Relaxed structures from a DFT study of the surface groups on fluorinated rutile GeO2(110), with 5.6 terminal F and 5.6 bridging F per nm²

They can include metastable forms, forms that only their symmetry keeps from distorting, and reference structures, such as a clean host or a free molecule. Many lattices were held, and may come from another functional. Learned potentials proposed many of the starting structures, and made any amorphous part.

A slab (24 F, 48 Ge and 84 O atoms), relaxed in r2SCAN+rVV10 with the first 78 atoms held:
156
Lattice="10.6193 0 0 3.3333 10.0826 0 0 0 23" pbc="T T F"
F 0.001 0 4.75
F 2.326 1.68 4.75
F 4.652 3.361 4.75
F 6.977 5.041 4.75
F 9.302 6.722 4.75
F 11.627 8.402 4.75
F 6.473 0.841 5.413
F 8.798 2.521 5.413
F 11.123 4.201 5.412
F 2.83 5.882 5.412
F 5.155 7.562 5.412
F 7.48 9.243 5.413
Ge 0 0 6.467
Ge 2.326 1.681 6.467
Ge 4.651 3.361 6.467
Ge 6.977 5.042 6.467
Ge 9.302 6.722 6.467
Ge 11.627 8.403 6.467
O 8.725 0.173 6.58
O 4.22 1.508 6.581
O 11.05 1.853 6.58
O 6.546 3.189 6.581
O 2.756 3.534 6.58
O 8.871 4.869 6.581
O 5.082 5.214 6.58
O 11.197 6.549 6.58
O 7.407 6.895 6.58
O 2.903 8.23 6.58
O 9.733 8.575 6.58
O 5.228 9.91 6.58
Ge 5.31 0 6.684
Ge 7.635 1.681 6.684
Ge 9.961 3.361 6.684
Ge 1.667 5.042 6.683
Ge 3.992 6.722 6.683
Ge 6.318 8.403 6.684
O 6.473 0.841 7.831
O 8.798 2.521 7.831
O 11.123 4.201 7.831
O 2.829 5.882 7.831
O 5.155 7.562 7.831
O 7.48 9.243 7.831
O 0 0 8.437
O 2.326 1.681 8.437
O 4.651 3.361 8.437
O 6.977 5.041 8.437
O 9.302 6.722 8.437
O 11.628 8.402 8.437
Ge 1.163 0.841 9.633
Ge 3.488 2.521 9.633
Ge 5.814 4.201 9.633
Ge 8.139 5.882 9.633
Ge 10.465 7.562 9.633
Ge 12.79 9.243 9.633
O 8.341 0.704 9.707
O 4.604 0.977 9.707
O 10.666 2.385 9.707
O 6.93 2.657 9.707
O 2.373 4.065 9.707
O 9.255 4.338 9.708
O 4.698 5.745 9.707
O 11.58 6.018 9.707
O 7.023 7.426 9.707
O 3.287 7.699 9.708
O 9.349 9.106 9.707
O 5.612 9.379 9.707
Ge 6.473 0.841 9.758
Ge 8.798 2.521 9.759
Ge 11.123 4.201 9.759
Ge 2.83 5.882 9.758
Ge 5.155 7.562 9.758
Ge 7.481 9.243 9.758
O 0 0 10.862
O 2.326 1.681 10.862
O 4.651 3.361 10.862
O 6.976 5.042 10.862
O 9.302 6.722 10.862
O 11.627 8.403 10.862
O 6.478 0.844 11.644
O 8.803 2.525 11.644
O 11.128 4.205 11.644
O 2.835 5.885 11.644
O 5.16 7.567 11.644
O 7.485 9.246 11.644
Ge 0.007 0.006 12.748
Ge 2.332 1.686 12.749
Ge 4.658 3.367 12.748
Ge 6.983 5.047 12.748
Ge 9.309 6.727 12.749
Ge 11.634 8.408 12.749
O 8.757 0.144 12.8
O 4.202 1.548 12.801
O 11.082 1.824 12.8
O 6.528 3.229 12.801
O 2.789 3.504 12.8
O 8.853 4.909 12.801
O 5.114 5.185 12.8
O 11.178 6.589 12.8
O 7.439 6.865 12.8
O 2.885 8.27 12.8
O 9.765 8.546 12.8
O 5.21 9.95 12.8
Ge 5.317 0.006 12.877
Ge 7.642 1.686 12.877
Ge 9.968 3.367 12.877
Ge 1.674 5.047 12.877
Ge 3.999 6.728 12.877
Ge 6.325 8.408 12.877
O 6.481 0.847 14.083
O 8.807 2.528 14.083
O 11.133 4.208 14.083
O 2.839 5.889 14.083
O 5.164 7.569 14.083
O 7.489 9.249 14.083
O 0.015 0.012 14.68
O 2.34 1.692 14.68
O 4.666 3.373 14.68
O 6.991 5.053 14.68
O 9.317 6.734 14.68
O 11.642 8.414 14.68
Ge 1.18 0.854 15.831
Ge 3.506 2.535 15.83
Ge 5.831 4.215 15.831
Ge 8.157 5.895 15.831
Ge 10.482 7.576 15.831
Ge 12.807 9.256 15.831
O 8.381 0.679 15.94
O 4.592 1.025 15.94
O 10.707 2.36 15.939
O 6.918 2.705 15.94
O 2.413 4.04 15.94
O 9.243 4.385 15.94
O 4.739 5.721 15.94
O 11.569 6.066 15.94
O 7.064 7.401 15.939
O 3.275 7.747 15.94
O 9.389 9.081 15.94
O 5.6 9.427 15.939
Ge 6.488 0.853 16.053
Ge 8.813 2.533 16.053
Ge 11.138 4.213 16.053
Ge 2.844 5.894 16.053
Ge 5.17 7.574 16.053
Ge 7.495 9.255 16.053
F 0.017 0.013 17.103
F 2.342 1.694 17.103
F 4.668 3.375 17.103
F 6.993 5.055 17.103
F 9.319 6.735 17.103
F 11.644 8.415 17.103
F 6.486 0.852 17.776
F 8.812 2.532 17.776
F 11.137 4.212 17.776
F 2.843 5.893 17.776
F 5.169 7.573 17.776
F 7.494 9.253 17.776

A slab (24 F, 48 Ge and 84 O atoms), relaxed in rev-vdW-DF2 with the first 78 atoms held:
156
Lattice="10.6193 0 0 3.3333 10.0826 0 0 0 23" pbc="T T F"
F 0.001 0 4.75
F 2.326 1.68 4.75
F 4.652 3.361 4.75
F 6.977 5.041 4.75
F 9.302 6.722 4.75
F 11.627 8.402 4.75
F 6.473 0.841 5.413
F 8.798 2.521 5.413
F 11.123 4.201 5.412
F 2.83 5.882 5.412
F 5.155 7.562 5.412
F 7.48 9.243 5.413
Ge 0 0 6.467
Ge 2.326 1.681 6.467
Ge 4.651 3.361 6.467
Ge 6.977 5.042 6.467
Ge 9.302 6.722 6.467
Ge 11.627 8.403 6.467
O 8.725 0.173 6.58
O 4.22 1.508 6.581
O 11.05 1.853 6.58
O 6.546 3.189 6.581
O 2.756 3.534 6.58
O 8.871 4.869 6.581
O 5.082 5.214 6.58
O 11.197 6.549 6.58
O 7.407 6.895 6.58
O 2.903 8.23 6.58
O 9.733 8.575 6.58
O 5.228 9.91 6.58
Ge 5.31 0 6.684
Ge 7.635 1.681 6.684
Ge 9.961 3.361 6.684
Ge 1.667 5.042 6.683
Ge 3.992 6.722 6.683
Ge 6.318 8.403 6.684
O 6.473 0.841 7.831
O 8.798 2.521 7.831
O 11.123 4.201 7.831
O 2.829 5.882 7.831
O 5.155 7.562 7.831
O 7.48 9.243 7.831
O 0 0 8.437
O 2.326 1.681 8.437
O 4.651 3.361 8.437
O 6.977 5.041 8.437
O 9.302 6.722 8.437
O 11.628 8.402 8.437
Ge 1.163 0.841 9.633
Ge 3.488 2.521 9.633
Ge 5.814 4.201 9.633
Ge 8.139 5.882 9.633
Ge 10.465 7.562 9.633
Ge 12.79 9.243 9.633
O 8.341 0.704 9.707
O 4.604 0.977 9.707
O 10.666 2.385 9.707
O 6.93 2.657 9.707
O 2.373 4.065 9.707
O 9.255 4.338 9.708
O 4.698 5.745 9.707
O 11.58 6.018 9.707
O 7.023 7.426 9.707
O 3.287 7.699 9.708
O 9.349 9.106 9.707
O 5.612 9.379 9.707
Ge 6.473 0.841 9.758
Ge 8.798 2.521 9.759
Ge 11.123 4.201 9.759
Ge 2.83 5.882 9.758
Ge 5.155 7.562 9.758
Ge 7.481 9.243 9.758
O 0 0 10.862
O 2.326 1.681 10.862
O 4.651 3.361 10.862
O 6.976 5.042 10.862
O 9.302 6.722 10.862
O 11.627 8.403 10.862
O 6.473 0.841 11.676
O 8.798 2.521 11.677
O 11.123 4.202 11.677
O 2.83 5.882 11.677
O 5.155 7.562 11.677
O 7.481 9.243 11.676
Ge 0 0.001 12.783
O 8.751 0.138 12.844
O 4.194 1.544 12.843
Ge 2.326 1.681 12.782
O 11.076 1.818 12.844
O 6.52 3.224 12.844
Ge 4.651 3.361 12.782
O 2.782 3.498 12.843
O 8.845 4.905 12.844
Ge 6.976 5.042 12.783
O 5.108 5.179 12.843
O 11.171 6.585 12.843
Ge 9.302 6.723 12.782
O 7.433 6.859 12.843
O 2.877 8.266 12.844
Ge 11.627 8.403 12.782
O 9.759 8.54 12.843
O 5.202 9.946 12.844
Ge 5.31 0.001 12.935
Ge 7.635 1.681 12.934
Ge 9.961 3.361 12.934
Ge 1.667 5.042 12.935
Ge 3.992 6.722 12.934
Ge 6.318 8.403 12.934
O 6.473 0.841 14.159
O 8.798 2.522 14.159
O 11.124 4.202 14.159
O 2.83 5.882 14.16
O 5.155 7.563 14.159
O 7.481 9.243 14.159
O 0 0.001 14.763
O 2.326 1.681 14.763
O 4.651 3.362 14.763
O 6.976 5.042 14.763
O 9.302 6.723 14.763
O 11.628 8.403 14.763
Ge 1.163 0.841 15.924
Ge 3.488 2.521 15.923
Ge 5.814 4.202 15.923
Ge 8.139 5.882 15.923
Ge 10.465 7.563 15.923
Ge 12.79 9.243 15.923
O 8.365 0.671 16.039
O 4.58 1.011 16.038
O 10.691 2.352 16.039
O 6.905 2.691 16.038
O 2.397 4.032 16.039
O 9.231 4.372 16.039
O 4.722 5.713 16.039
O 11.556 6.052 16.038
O 7.048 7.393 16.039
O 3.263 7.733 16.039
O 9.373 9.073 16.038
O 5.588 9.413 16.04
Ge 6.473 0.841 16.173
Ge 8.798 2.521 16.173
Ge 11.124 4.202 16.173
Ge 2.83 5.883 16.173
Ge 5.155 7.563 16.173
Ge 7.481 9.243 16.173
F 0 0.001 17.228
F 2.326 1.681 17.227
F 4.651 3.361 17.227
F 6.977 5.042 17.228
F 9.302 6.722 17.227
F 11.627 8.403 17.227
F 6.472 0.841 17.91
F 8.798 2.522 17.909
F 11.123 4.203 17.91
F 2.829 5.883 17.91
F 5.155 7.562 17.91
F 7.482 9.244 17.91

A slab (24 F, 48 Ge and 84 O atoms), relaxed in PBEsol with the first 78 atoms held:
156
Lattice="10.6193 0 0 3.3333 10.0826 0 0 0 23" pbc="T T F"
F 0.001 0 4.75
F 2.326 1.68 4.75
F 4.652 3.361 4.75
F 6.977 5.041 4.75
F 9.302 6.722 4.75
F 11.627 8.402 4.75
F 6.473 0.841 5.413
F 8.798 2.521 5.413
F 11.123 4.201 5.412
F 2.83 5.882 5.412
F 5.155 7.562 5.412
F 7.48 9.243 5.413
Ge 0 0 6.467
Ge 2.326 1.681 6.467
Ge 4.651 3.361 6.467
Ge 6.977 5.042 6.467
Ge 9.302 6.722 6.467
Ge 11.627 8.403 6.467
O 8.725 0.173 6.58
O 4.22 1.508 6.581
O 11.05 1.853 6.58
O 6.546 3.189 6.581
O 2.756 3.534 6.58
O 8.871 4.869 6.581
O 5.082 5.214 6.58
O 11.197 6.549 6.58
O 7.407 6.895 6.58
O 2.903 8.23 6.58
O 9.733 8.575 6.58
O 5.228 9.91 6.58
Ge 5.31 0 6.684
Ge 7.635 1.681 6.684
Ge 9.961 3.361 6.684
Ge 1.667 5.042 6.683
Ge 3.992 6.722 6.683
Ge 6.318 8.403 6.684
O 6.473 0.841 7.831
O 8.798 2.521 7.831
O 11.123 4.201 7.831
O 2.829 5.882 7.831
O 5.155 7.562 7.831
O 7.48 9.243 7.831
O 0 0 8.437
O 2.326 1.681 8.437
O 4.651 3.361 8.437
O 6.977 5.041 8.437
O 9.302 6.722 8.437
O 11.628 8.402 8.437
Ge 1.163 0.841 9.633
Ge 3.488 2.521 9.633
Ge 5.814 4.201 9.633
Ge 8.139 5.882 9.633
Ge 10.465 7.562 9.633
Ge 12.79 9.243 9.633
O 8.341 0.704 9.707
O 4.604 0.977 9.707
O 10.666 2.385 9.707
O 6.93 2.657 9.707
O 2.373 4.065 9.707
O 9.255 4.338 9.708
O 4.698 5.745 9.707
O 11.58 6.018 9.707
O 7.023 7.426 9.707
O 3.287 7.699 9.708
O 9.349 9.106 9.707
O 5.612 9.379 9.707
Ge 6.473 0.841 9.758
Ge 8.798 2.521 9.759
Ge 11.123 4.201 9.759
Ge 2.83 5.882 9.758
Ge 5.155 7.562 9.758
Ge 7.481 9.243 9.758
O 0 0 10.862
O 2.326 1.681 10.862
O 4.651 3.361 10.862
O 6.976 5.042 10.862
O 9.302 6.722 10.862
O 11.627 8.403 10.862
O 6.473 0.841 11.667
O 8.798 2.521 11.667
O 11.123 4.201 11.667
O 2.83 5.882 11.667
O 5.155 7.562 11.667
O 7.48 9.243 11.667
Ge 0 0.001 12.771
O 8.751 0.137 12.829
O 4.194 1.545 12.829
Ge 2.326 1.681 12.771
O 11.076 1.818 12.829
O 6.52 3.225 12.829
Ge 4.651 3.362 12.771
O 2.783 3.498 12.829
O 8.845 4.905 12.829
Ge 6.977 5.042 12.771
O 5.108 5.178 12.829
O 11.17 6.586 12.829
Ge 9.302 6.722 12.771
O 7.433 6.859 12.829
O 2.877 8.266 12.829
Ge 11.628 8.403 12.771
O 9.759 8.539 12.829
O 5.202 9.947 12.829
Ge 5.31 0 12.915
Ge 7.635 1.681 12.915
Ge 9.961 3.361 12.915
Ge 1.667 5.042 12.915
Ge 3.992 6.722 12.915
Ge 6.317 8.403 12.915
O 6.473 0.841 14.132
O 8.798 2.521 14.132
O 11.123 4.202 14.132
O 2.829 5.882 14.132
O 5.155 7.563 14.132
O 7.48 9.243 14.132
O 0 0.001 14.733
O 2.326 1.681 14.733
O 4.651 3.362 14.733
O 6.976 5.042 14.733
O 9.302 6.723 14.733
O 11.627 8.403 14.733
Ge 1.163 0.841 15.885
Ge 3.488 2.522 15.885
Ge 5.814 4.202 15.885
Ge 8.139 5.883 15.885
Ge 10.465 7.563 15.885
Ge 12.79 9.243 15.885
O 8.366 0.671 16.002
O 4.579 1.012 16.002
O 10.691 2.351 16.002
O 6.905 2.692 16.002
O 2.397 4.032 16.002
O 9.23 4.372 16.002
O 4.722 5.712 16.002
O 11.556 6.053 16.002
O 7.048 7.393 16.002
O 3.262 7.733 16.002
O 9.373 9.073 16.002
O 5.587 9.414 16.002
Ge 6.472 0.841 16.128
Ge 8.798 2.522 16.128
Ge 11.123 4.202 16.128
Ge 2.829 5.882 16.128
Ge 5.155 7.563 16.128
Ge 7.48 9.243 16.128
F 0 0.001 17.175
F 2.325 1.682 17.175
F 4.651 3.362 17.175
F 6.976 5.042 17.175
F 9.302 6.723 17.175
F 11.627 8.403 17.175
F 6.472 0.841 17.854
F 8.798 2.522 17.854
F 11.123 4.202 17.854
F 2.829 5.882 17.854
F 5.155 7.563 17.854
F 7.48 9.244 17.854
